Relaxed crystal structures

BiHg4S2Cl5 (P21), relaxed in HSE06+D3:
{"group": "P2_1", "cell": {"a": 7.974, "b": 10.374, "c": 8.67, "beta": 111.87}, "sites": [["Bi", "2a", 0.0007, 0, 0.0084], ["Hg", "2a", -0.0008, 0.2453, 0.5198], ["Hg", "2a", 0.3145, -0.001, 0.5146], ["Hg", "2a", 0.4281, 0.7466, 0.8264], ["Hg", "2a", 0.4494, 0.2403, 0.8542], ["S", "2a", 0.3095, 0.7677, 0.5201], ["S", "2a", 0.3048, 0.2278, 0.5491], ["Cl", "2a", 0.0178, 0.2511, 0.924], ["Cl", "2a", 0.0914, 0.9565, 0.7521], ["Cl", "2a", 0.109, 0.524, 0.7278], ["Cl", "2a", 0.3392, 0.4949, 0.1948], ["Cl", "2a", 0.363, -0.0006, 0.2038]]}

CsHgCl3 (Pm-3m), relaxed in HSE06+D3:
{"group": "Pm-3m", "cell": {"a": 5.269}, "sites": [["Cs", "1a", 0, 0, 0], ["Hg", "1b", 0.5, 0.5, 0.5], ["Cl", "3c", 0, 0.5, 0.5]]}

HgCl2 (Pnma), relaxed in HSE06+D3:
{"group": "Pnma", "cell": {"a": 12.654, "b": 5.914, "c": 4.339}, "sites": [["Hg", "4c", 0.1275, 0.25, 0.0434], ["Cl", "4c", 0.2694, 0.25, 0.3715], ["Cl", "4c", 0.4872, 0.25, 0.7897]]}

HgCl2 (P-3m1), relaxed in HSE06+D3:
{"group": "P-3m1", "cell": {"a": 3.903, "c": 5.669}, "sites": [["Hg", "1a", 0, 0, 0], ["Cl", "2d", "1/3", "2/3", 0.253]]}

PbHg2Cl8 (C2/m), relaxed in HSE06+D3:
{"group": "C2/m", "cell": {"a": 13.863, "b": 7.484, "c": 5.844, "beta": 90.31}, "sites": [["Pb", "2a", 0, 0, 0], ["Hg", "4e", 0.25, 0.25, 0], ["Cl", "4i", 0.1517, 0, 0.2658], ["Cl", "4i", 0.1863, 0.5, 0.2341], ["Cl", "8j", -0.0739, 0.2394, 0.2406]]}

Tl2Hg3Cl12 (P2/m), relaxed in HSE06+D3:
{"group": "P2/m", "cell": {"a": 6.357, "b": 13.062, "c": 5.779, "beta": 95.35}, "sites": [["Tl", "2j", 0.5, 0.1407, 0], ["Hg", "1e", 0.5, 0.5, 0], ["Hg", "2i", 0, 0.3213, 0], ["Cl", "2m", 0.3169, 0, 0.2299], ["Cl", "4o", 0.317, 0.3203, 0.2447], ["Cl", "2n", 0.8088, 0.5, 0.2542], ["Cl", "4o", 0.799, 0.1683, 0.2757]]}

Hg3UCl12 (P-31m), relaxed in HSE06+D3:
{"group": "P-31m", "cell": {"a": 6.664, "c": 11.552}, "sites": [["Hg", "1a", 0, 0, 0], ["Hg", "2c", "1/3", "2/3", 0], ["U", "1b", 0, 0, 0.5], ["Cl", "6k", 0.334, 0, 0.1273], ["Cl", "6k", 0.3001, 0, 0.6205]]}

CaPbHg3Cl12 (C2), relaxed in HSE06+D3:
{"group": "C2", "cell": {"a": 6.696, "b": 12.157, "c": 11.735, "beta": 95.47}, "sites": [["Hg", "2a", 0, 0, 0], ["Hg", "2a", 0, 0.3311, 0], ["Hg", "2a", 0, 0.6681, 0], ["Pb", "2b", 0, 0.0014, 0.5], ["Ca", "2b", 0, 0.3285, 0.5], ["Cl", "4c", 0.2862, 0.0003, 0.1307], ["Cl", "4c", 0.2823, 0.3312, 0.1341], ["Cl", "4c", 0.282, 0.6677, 0.1347], ["Cl", "4c", 0.3322, -0.006, 0.6214], ["Cl", "4c", 0.8698, 0.1528, 0.6217], ["Cl", "4c", 0.8639, 0.8528, 0.6239]]}

Na2PbHg3Cl12 (C2/m), relaxed in HSE06+D3:
{"group": "C2/m", "cell": {"a": 6.783, "b": 12.186, "c": 11.626, "beta": 95.94}, "sites": [["Hg", "2a", 0, 0, 0], ["Hg", "4g", 0, 0.3315, 0], ["Pb", "2c", 0, 0, 0.5], ["Na", "4h", 0, 0.3312, 0.5], ["Cl", "4i", 0.2847, 0, 0.1312], ["Cl", "8j", 0.2806, 0.3315, 0.135], ["Cl", "4i", 0.3308, 0, 0.6216], ["Cl", "8j", 0.8702, 0.1504, 0.6229]]}

CaPbHg6Cl18 (C2), relaxed in HSE06+D3:
{"group": "C2", "cell": {"a": 6.667, "b": 12.475, "c": 17.551, "beta": 96.84}, "sites": [["Pb", "2b", 0, 0.0014, 0.5], ["Ca", "2b", 0, 0.3252, 0.5], ["Hg", "4c", 0.9725, -0.0006, 0.1688], ["Hg", "4c", 0.9713, 0.3314, 0.1662], ["Hg", "4c", 0.9711, 0.6666, 0.1672], ["Cl", "4c", 0.2689, -0.0001, 0.2547], ["Cl", "4c", 0.2619, 0.3299, 0.2554], ["Cl", "4c", 0.2627, 0.6676, 0.2561], ["Cl", "4c", 0.6792, -0.0008, 0.0811], ["Cl", "4c", 0.6767, 0.3331, 0.0791], ["Cl", "4c", 0.6779, 0.6652, 0.0791], ["Cl", "4c", 0.3384, -0.0094, 0.5808], ["Cl", "4c", 0.875, 0.1508, 0.5805], ["Cl", "4c", 0.869, 0.8556, 0.5831]]}

Li2PbHg3Cl12 (C2/m), relaxed in HSE06+D3:
{"group": "C2/m", "cell": {"a": 6.582, "b": 11.535, "c": 11.758, "beta": 96.16}, "sites": [["Hg", "2a", 0, 0, 0], ["Hg", "4g", 0, 0.3326, 0], ["Pb", "2c", 0, 0, 0.5], ["Li", "4h", 0, 0.3332, 0.5], ["Cl", "4i", 0.288, 0, 0.1366], ["Cl", "8j", 0.2865, 0.3327, 0.1379], ["Cl", "4i", 0.3471, 0, 0.6163], ["Cl", "8j", 0.859, 0.1613, 0.6159]]}

LiCl (Fm-3m), relaxed in HSE06+D3:
{"group": "Fm-3m", "cell": {"a": 4.996}, "sites": [["Li", "4a", 0, 0, 0], ["Cl", "4b", 0.5, 0.5, 0.5]]}

NaHgCl3 (Pnma), relaxed in HSE06+D3:
{"group": "Pnma", "cell": {"a": 9.985, "b": 4.03, "c": 12.409}, "sites": [["Na", "4c", 0.5253, 0.25, 0.8545], ["Hg", "4c", 0.1826, 0.25, 0.0089], ["Cl", "4c", 0.2888, 0.25, 0.1792], ["Cl", "4c", 0.1407, 0.25, 0.4352], ["Cl", "4c", 0.0163, 0.25, 0.8737]]}

Na2PbHg3Cl12 (C2/m), relaxed in r2SCAN:
{"group": "C2/m", "cell": {"a": 6.855, "b": 12.329, "c": 12.382, "beta": 96.81}, "sites": [["Hg", "2a", 0, 0, 0], ["Hg", "4g", 0, 0.3324, 0], ["Pb", "2c", 0, 0, 0.5], ["Na", "4h", 0, 0.3314, 0.5], ["Cl", "4i", 0.2832, 0, 0.1262], ["Cl", "8j", 0.2811, 0.3326, 0.128], ["Cl", "4i", 0.3331, 0, 0.6161], ["Cl", "8j", 0.8735, 0.1499, 0.617]]}

Na2PbHg3Cl12 (P2/m), relaxed in HSE06+D3:
{"group": "P2/m", "cell": {"a": 6.562, "b": 12.939, "c": 5.72, "beta": 90.17}, "sites": [["Pb", "1a", 0, 0, 0], ["Na", "2j", 0.5, 0.1646, 0], ["Hg", "1e", 0.5, 0.5, 0], ["Hg", "2i", 0, 0.3231, 0], ["Cl", "2m", 0.3174, 0, 0.2444], ["Cl", "4o", 0.289, 0.3221, 0.2443], ["Cl", "2n", 0.7813, 0.5, 0.254], ["Cl", "4o", 0.8421, 0.1391, 0.2551]]}

Na2PbHg3Cl12 (P2/m), relaxed in HSE06+D3:
{"group": "P2/m", "cell": {"a": 5.888, "b": 13.623, "c": 6.058, "beta": 93.41}, "sites": [["Pb", "1a", 0, 0, 0], ["Hg", "2i", 0, 0.3162, 0], ["Na", "2l", 0.5, 0.1608, 0.5], ["Hg", "1h", 0.5, 0.5, 0.5], ["Cl", "2m", 0.2527, 0, 0.3432], ["Cl", "4o", 0.2555, 0.3194, 0.3081], ["Cl", "4o", 0.2339, 0.1374, 0.8457], ["Cl", "2n", 0.2507, 0.5, 0.785]]}
